Relaxed point defects in Y2RhNiSi2 (Pmc21)

Each is one defect in a periodic cell, named by the atoms that it adds and removes. Nearby atoms may have rearranged, and its site needn't be the most stable one. Unless it was free, the lattice is the bulk crystal's, which may come from another functional.

One Y vacancy (Ni8Rh8Si16Y15), relaxed in r2SCAN:
47
Lattice="0 7.2632 -6.8998 -8.4012 0 6.8998 -16.8023 14.5263 13.7996" pbc="T T T"
Y -2.109 6.788 -3.467
Rh -4.175 8.591 -2.362
Si -4.167 6.139 -1.394
Y -6.277 7.676 -0.006
Rh -4.191 5.944 1.083
Rh -8.401 13.272 1.081
Si -6.363 4.594 1.263
Si -8.401 8.342 2.009
Ni -10.481 9.56 2.396
Y -8.401 3.988 3.298
Y -6.292 6.788 3.433
Y -10.534 14.093 3.456
Rh -8.401 8.608 4.422
Rh -12.628 15.854 4.538
Si -6.306 2.576 4.823
Si -10.473 9.855 4.797
Si -8.401 6.147 5.477
Si -12.636 13.402 5.506
Ni -10.494 4.969 5.855
Ni -14.71 12.232 5.855
Y -8.401 3.242 6.839
Y -12.645 10.512 6.813
Y -10.43 7.822 6.903
Y -14.773 15.085 6.903
Rh -16.802 20.409 7.886
Rh -12.611 13.208 7.983
Si -10.474 4.719 8.258
Si -14.729 11.982 8.258
Si -12.61 8.384 8.943
Si -16.802 15.649 9
Ni -14.722 9.56 9.296
Ni -18.93 16.836 9.364
Y -12.592 4.018 10.25
Y -16.802 11.331 10.349
Y -14.669 14.093 10.356
Rh -16.802 15.823 11.434
Si -14.731 9.855 11.697
Si -18.897 17.102 11.723
Si -16.802 13.445 12.394
Ni -18.865 12.16 12.726
Ni -23.141 19.423 12.726
Y -20.959 17.775 13.713
Y -18.927 14.939 13.794
Si -18.84 11.857 15.062
Si -20.994 15.647 15.843
Ni -23.076 16.836 16.264
Y -21.013 11.281 17.15
